Relaxed structures: P63/mcm Ta5N6(10-12) on R-3c Ni3C(01-12)

1 cell of Ta5N6(10-12) on 3 of Ni3C(01-12), with [1-210] along [01-1-1]; the film is strained by −0.7% and −3.3% in the plane and +1.6% along its normal. The learned potential PET-MAD placed the film on the substrate, for up to three pairs of terminations. DFT then relaxed up to 6 Å on each side of the interface, with the rest of the substrate held and the rest of the film rigid, and the same atoms of each slab alone.

The interface (24 C, 48 N, 72 Ni and 40 Ta atoms), relaxed in r2SCAN+rVV10:
184
Lattice="0 5.0039 0 -13.644 0 0 0 0 40.32" pbc="T T F"
Ni -9.815 0.146 7.053
Ni -5.267 0.146 7.053
Ni -0.719 0.146 7.053
Ni -10.649 2.644 7.053
Ni -6.101 2.644 7.053
Ni -1.553 2.644 7.053
C -13.607 1.788 7.355
C -9.059 1.788 7.355
C -4.511 1.788 7.355
C -11.403 4.29 7.358
C -6.855 4.29 7.358
C -2.307 4.29 7.358
Ni -12.12 0.881 7.927
Ni -7.572 0.881 7.927
Ni -3.024 0.881 7.927
Ni -12.892 3.384 7.927
Ni -8.344 3.384 7.927
Ni -3.796 3.384 7.927
Ni -9.852 1.56 9.102
Ni -5.304 1.56 9.102
Ni -0.756 1.56 9.102
Ni -10.611 4.061 9.102
Ni -6.063 4.061 9.102
Ni -1.515 4.061 9.102
Ni -12.104 2.212 10.169
Ni -7.556 2.212 10.169
Ni -3.008 2.212 10.169
Ni -12.908 4.713 10.168
Ni -8.36 4.713 10.168
Ni -3.812 4.713 10.168
C -13.636 1.322 10.761
C -9.088 1.322 10.761
C -4.54 1.322 10.761
C -11.376 3.824 10.761
C -6.828 3.824 10.761
C -2.28 3.824 10.761
Ni -10.623 0.426 11.347
Ni -6.075 0.426 11.347
Ni -1.527 0.426 11.347
Ni -9.841 2.928 11.347
Ni -5.293 2.928 11.347
Ni -0.745 2.928 11.347
Ni -12.851 1.088 12.427
Ni -8.303 1.088 12.427
Ni -3.755 1.088 12.427
Ni -12.163 3.59 12.427
Ni -7.615 3.59 12.427
Ni -3.067 3.59 12.427
Ni -10.629 1.761 13.519
Ni -6.082 1.761 13.519
Ni -1.534 1.761 13.519
Ni -9.836 4.263 13.519
Ni -5.288 4.263 13.519
Ni -0.741 4.263 13.519
C -9.083 0.859 14.067
C -4.529 0.875 14.124
C -0.037 0.871 14.131
C -11.383 3.368 14.088
C -6.805 3.359 14.098
C -2.267 3.376 14.138
Ni -8.381 2.496 14.601
Ni -12.137 4.979 14.635
Ni -7.527 4.984 14.637
Ni -12.938 2.493 14.657
Ni -3.006 4.97 14.738
Ni -3.75 2.455 14.761
Ni -9.968 0.665 15.667
Ni -5.997 3.081 15.739
Ni -5.218 0.665 15.833
Ni -10.619 3.138 15.753
Ni -0.821 0.68 15.852
Ni -1.478 3.187 15.86
Ni -7.613 1.33 16.674
Ni -12.146 1.391 16.723
Ni -8.393 3.728 16.719
Ni -12.882 3.885 16.843
Ni -3.694 3.868 17.013
C -9.116 0.393 17.224
Ni -3.004 1.383 17.159
C -6.859 2.834 17.44
C -13.563 0.485 17.487
C -11.402 2.906 17.48
C -2.137 3.072 17.607
Ni -6.291 4.568 17.639
C -4.536 0.392 17.669
Ni -10.551 4.474 17.941
Ni -9.927 1.902 18.012
Ni -5.257 2.048 18.08
Ni -0.612 2.127 18.13
Ni -1.238 4.617 18.488
Ni -8.315 0.01 18.809
Ni -12.474 0.587 19.011
Ni -7.634 2.449 19.067
Ni -12.079 3.087 19.198
Ni -4.73 4.228 19.206
Ni -2.749 2.848 19.339
N -1.387 0.047 20.409
N -8.165 0.873 20.377
Ta -3.346 0.801 20.581
Ta -10.246 4.954 20.553
Ta -0.406 1.807 20.686
N -12.128 0.865 20.87
N -5.262 4.909 20.887
Ta -7.162 4.165 20.965
N -2.318 2.538 21.249
N -9.217 3.38 21.391
Ta -11.16 2.571 21.715
Ta -4.276 3.238 21.766
N -6.314 2.515 22.012
N -13.172 3.277 21.986
Ta -8.288 1.738 22.125
Ta -1.374 4.208 22.206
N -3.271 0.021 22.577
N -10.137 0.84 22.563
Ta -5.275 0.83 22.823
Ta -12.116 4.979 22.825
N -7.243 0.005 22.997
N -0.431 0.815 23.041
N -4.316 2.454 23.767
N -11.159 3.33 23.757
Ta -13.167 2.466 24.003
Ta -6.333 3.327 24.012
N -8.289 2.448 24.217
N -1.471 3.348 24.232
Ta -10.18 1.654 24.477
Ta -3.369 4.149 24.461
N -12.101 0.816 24.853
N -5.282 4.991 24.851
Ta -0.466 0.038 25.121
Ta -7.289 0.756 25.104
N -2.473 0.809 25.413
N -9.294 4.988 25.401
Ta -4.374 1.668 25.703
Ta -11.208 4.144 25.7
N -6.288 2.445 26.001
N -13.107 3.35 26.006
Ta -1.416 2.48 26.236
Ta -8.233 3.322 26.234
N -10.226 2.476 26.511
N -3.41 3.326 26.516
N -0.449 0.82 27.162
N -7.267 4.977 27.159
Ta -9.257 0.817 27.438
Ta -2.441 4.978 27.437
N -4.386 0.848 27.671
N -11.21 4.953 27.668
Ta -6.302 1.629 27.984
Ta -13.123 4.159 27.985
N -8.212 2.479 28.268
N -1.391 3.318 28.27
Ta -3.365 2.534 28.561
Ta -10.188 3.262 28.558
N -12.167 2.472 28.837
N -5.345 3.324 28.839
Ta -0.458 1.649 29.162
Ta -7.278 4.144 29.16
N -2.362 0.854 29.456
N -9.185 4.942 29.454
Ta -11.112 0.808 29.667
Ta -4.289 4.987 29.669
N -6.288 0.825 29.93
N -13.108 4.971 29.929
N -10.162 2.49 30.671
N -3.34 3.305 30.672
Ta -12.149 3.297 30.849
Ta -5.327 2.497 30.85
N -0.495 2.479 31.088
N -7.318 3.314 31.086
Ta -2.344 1.483 31.574
Ta -9.162 4.308 31.57
N -4.317 0.836 31.787
N -11.137 4.957 31.784
Ta -6.266 0.061 31.891
Ta -13.088 0.73 31.892
N -8.207 0.854 32.413
N -1.38 4.939 32.415
Ta -10.257 1.768 32.496
Ta -3.433 4.024 32.497
N -12.198 2.345 32.947
Ta -7.261 2.54 32.937
Ta -0.439 3.255 32.939
N -5.376 3.446 32.945
N -2.341 2.587 33.298
N -9.163 3.203 33.298

The strained slab of P63/mcm Ta5N6(10-12) alone (48 N and 40 Ta atoms), relaxed in r2SCAN+rVV10:
88
Lattice="0 5.0039 0 -13.644 0 0 0 0 26.88" pbc="T T F"
N -1.309 0.089 6.911
N -8.131 0.643 6.91
Ta -10.07 0.003 7.361
Ta -3.247 0.728 7.362
N -11.996 0.918 7.372
N -5.174 4.818 7.37
Ta -0.255 1.499 7.736
Ta -7.076 4.238 7.734
N -2.297 2.414 7.904
N -9.119 3.321 7.903
Ta -11.069 2.533 8.42
Ta -4.247 3.203 8.42
N -6.281 2.424 8.561
N -13.102 3.312 8.563
Ta -8.266 1.707 8.691
Ta -1.443 4.029 8.692
N -10.069 0.746 9.231
N -3.247 4.989 9.232
Ta -5.23 0.781 9.44
Ta -12.052 4.955 9.442
N -0.385 0.775 9.592
N -7.206 4.961 9.59
N -4.28 2.437 10.373
N -11.102 3.299 10.374
Ta -13.102 2.464 10.613
Ta -6.279 3.272 10.61
N -8.214 2.412 10.804
N -1.392 3.325 10.806
Ta -10.088 1.622 11.069
Ta -3.267 4.115 11.07
N -12.039 0.787 11.452
N -5.217 4.95 11.45
Ta -0.402 0.009 11.717
Ta -7.223 0.724 11.712
N -2.395 0.781 12.014
N -9.215 4.956 12.013
Ta -4.303 1.633 12.311
Ta -11.124 4.106 12.312
N -6.212 2.414 12.605
N -13.031 3.318 12.61
Ta -1.34 2.449 12.84
Ta -8.157 3.29 12.838
N -10.15 2.445 13.115
N -3.334 3.294 13.12
N -0.372 0.788 13.766
N -7.191 4.946 13.763
Ta -9.181 0.785 14.042
Ta -2.365 4.947 14.041
N -4.31 0.817 14.275
N -11.133 4.921 14.272
Ta -6.226 1.597 14.588
Ta -13.047 4.128 14.589
N -8.136 2.447 14.872
N -1.315 3.286 14.874
Ta -3.289 2.502 15.165
Ta -10.112 3.231 15.162
N -12.091 2.44 15.441
N -5.269 3.292 15.443
Ta -0.382 1.618 15.766
Ta -7.202 4.112 15.764
N -2.286 0.823 16.06
N -9.109 4.91 16.058
Ta -11.036 0.777 16.271
Ta -4.213 4.955 16.273
N -6.212 0.793 16.534
N -13.032 4.939 16.533
N -10.086 2.459 17.275
N -3.264 3.273 17.276
Ta -5.251 2.465 17.454
Ta -12.073 3.265 17.453
N -0.419 2.448 17.692
N -7.242 3.283 17.69
Ta -2.268 1.451 18.178
Ta -9.086 4.277 18.174
N -4.241 0.805 18.392
N -11.061 4.926 18.388
Ta -6.19 0.029 18.495
Ta -13.012 0.699 18.496
N -8.13 0.823 19.017
N -1.304 4.908 19.019
Ta -10.181 1.737 19.1
Ta -3.357 3.992 19.101
Ta -7.185 2.508 19.541
Ta -0.363 3.224 19.543
N -5.3 3.415 19.549
N -12.122 2.314 19.551
N -2.265 2.555 19.903
N -9.087 3.171 19.902

The interface (24 C, 48 N, 72 Ni and 40 Ta atoms), relaxed in r2SCAN+rVV10:
184
Lattice="0 5.0039 0 -13.644 0 0 0 0 40.32" pbc="T T F"
Ni -10.025 1.508 6.859
Ni -5.477 1.508 6.859
Ni -0.929 1.508 6.859
Ni -10.442 4.01 6.858
Ni -5.894 4.01 6.858
Ni -1.346 4.01 6.858
Ni -12.122 2.223 7.845
Ni -7.574 2.223 7.845
Ni -3.026 2.223 7.845
Ni -12.89 4.725 7.842
Ni -8.342 4.725 7.842
Ni -3.794 4.725 7.842
C -9.113 1.326 8.37
C -4.564 1.326 8.37
C -0.017 1.326 8.37
C -11.352 3.828 8.37
C -6.804 3.828 8.37
C -2.256 3.828 8.37
Ni -10.634 0.421 9.045
Ni -6.086 0.421 9.045
Ni -1.538 0.421 9.045
Ni -9.831 2.924 9.045
Ni -5.283 2.924 9.045
Ni -0.736 2.924 9.045
Ni -12.869 1.103 10.083
Ni -8.321 1.103 10.083
Ni -3.773 1.103 10.083
Ni -12.145 3.605 10.083
Ni -7.597 3.605 10.083
Ni -3.049 3.605 10.083
Ni -10.638 1.758 11.19
Ni -6.09 1.758 11.19
Ni -1.542 1.758 11.19
Ni -9.828 4.26 11.19
Ni -5.28 4.26 11.19
Ni -0.732 4.26 11.19
C -9.096 0.87 11.751
C -4.548 0.87 11.751
C 0 0.87 11.751
C -11.37 3.372 11.751
C -6.822 3.372 11.751
C -2.274 3.372 11.751
Ni -12.903 2.482 12.335
Ni -8.355 2.482 12.335
Ni -3.808 2.482 12.335
Ni -12.111 4.983 12.335
Ni -7.562 4.983 12.335
Ni -3.014 4.983 12.335
Ni -9.889 0.653 13.427
Ni -5.341 0.653 13.427
Ni -0.793 0.653 13.427
Ni -10.577 3.155 13.427
Ni -6.029 3.155 13.427
Ni -1.481 3.155 13.427
Ni -12.119 1.323 14.482
Ni -7.574 1.314 14.501
Ni -3.026 1.315 14.549
Ni -12.9 3.816 14.505
Ni -8.349 3.843 14.478
Ni -3.803 3.824 14.542
C -9.103 0.43 15.11
C -4.55 0.43 15.13
C -0.016 0.424 15.063
C -11.359 2.918 15.09
C -6.808 2.926 15.05
C -2.291 2.925 15.127
Ni -9.834 2.026 15.721
Ni -5.306 2.03 15.713
Ni -0.768 2.02 15.685
Ni -10.634 4.523 15.688
Ni -6.082 4.544 15.663
Ni -1.536 4.525 15.697
Ni -12.848 0.221 16.701
Ni -12.17 2.656 16.73
Ni -7.62 2.825 16.672
Ni -8.376 0.087 16.771
Ni -3.083 2.688 16.834
Ni -3.83 0.175 16.855
Ni -1.594 0.843 17.922
Ni -10.672 0.877 17.916
Ni -6.143 0.87 17.892
Ni -0.785 3.337 17.871
Ni -9.931 3.465 17.928
Ni -5.334 3.365 17.968
C -6.87 2.51 18.326
C -0.074 4.931 18.293
Ni -8.477 1.684 18.504
C -11.393 2.483 18.459
C -2.281 2.495 18.546
C -4.628 4.976 18.572
C -9.21 5.003 18.684
Ni -12.963 1.533 18.848
Ni -12.168 4.08 18.835
Ni -3.818 1.59 19.069
Ni -7.673 3.995 19.144
Ni -3.019 4.08 19.098
N -13.298 1.275 20.647
Ta -5.393 4.949 20.584
Ta -1.617 2.09 20.655
Ta -8.338 1.075 20.797
N -6.31 1.634 20.785
N -3.52 1.092 21.02
N -10.235 2.08 21.065
Ta -12.094 2.802 21.104
N -7.358 4.249 21.168
N -0.572 3.671 21.489
Ta -9.285 3.708 21.942
Ta -2.557 4.442 21.862
N -4.568 3.723 22.142
N -11.343 4.475 22.149
Ta -13.338 0.247 22.303
Ta -6.375 2.702 22.369
N -1.528 1.141 22.721
N -8.291 1.947 22.788
Ta -10.295 1.142 23.005
Ta -3.483 2.012 22.977
N -12.253 1.981 23.18
N -5.428 1.205 23.34
N -2.527 3.668 23.907
N -9.332 4.506 23.929
Ta -11.351 3.655 24.178
Ta -4.536 4.533 24.173
N -6.476 3.642 24.414
N -13.3 4.543 24.398
Ta -1.552 0.33 24.662
Ta -8.35 2.845 24.659
N -3.454 1.169 25.034
N -10.284 1.999 25.022
Ta -12.297 1.232 25.281
Ta -5.463 1.953 25.316
N -7.48 1.175 25.594
N -0.662 2.006 25.579
Ta -9.389 0.317 25.871
Ta -2.577 2.854 25.862
N -4.473 3.639 26.181
N -11.292 4.543 26.186
Ta -13.245 3.674 26.416
Ta -6.418 4.516 26.414
N -8.411 3.67 26.691
N -1.595 4.52 26.696
N -5.452 1.167 27.339
N -12.278 2.014 27.342
Ta -0.626 1.168 27.617
Ta -7.442 2.011 27.618
N -9.395 1.143 27.848
N -2.571 2.042 27.851
Ta -11.308 0.349 28.165
Ta -4.487 2.822 28.164
N -6.397 3.673 28.448
N -13.22 4.511 28.45
Ta -1.55 3.728 28.741
Ta -8.373 4.456 28.738
N -10.352 3.666 29.017
N -3.53 4.517 29.019
Ta -5.463 0.334 29.34
Ta -12.287 2.843 29.342
N -7.37 1.132 29.633
N -0.547 2.048 29.636
Ta -2.474 1.177 29.849
Ta -9.297 2.002 29.847
N -11.293 1.161 30.108
N -4.473 2.019 30.11
N -8.347 3.684 30.851
N -1.525 4.498 30.852
Ta -3.513 3.69 31.03
Ta -10.334 4.491 31.029
N -12.324 3.673 31.268
N -5.503 4.508 31.266
Ta -7.348 0.498 31.75
Ta -0.529 2.677 31.754
N -9.322 1.147 31.964
N -2.502 2.03 31.967
Ta -4.451 1.254 32.071
Ta -11.273 1.924 32.072
N -13.209 1.129 32.595
N -6.392 2.048 32.593
Ta -1.619 0.214 32.677
Ta -8.442 2.962 32.676
N -10.383 3.539 33.127
Ta -5.447 3.734 33.117
Ta -12.268 4.449 33.119
N -3.561 4.64 33.125
N -0.526 3.781 33.478
N -7.348 4.396 33.478
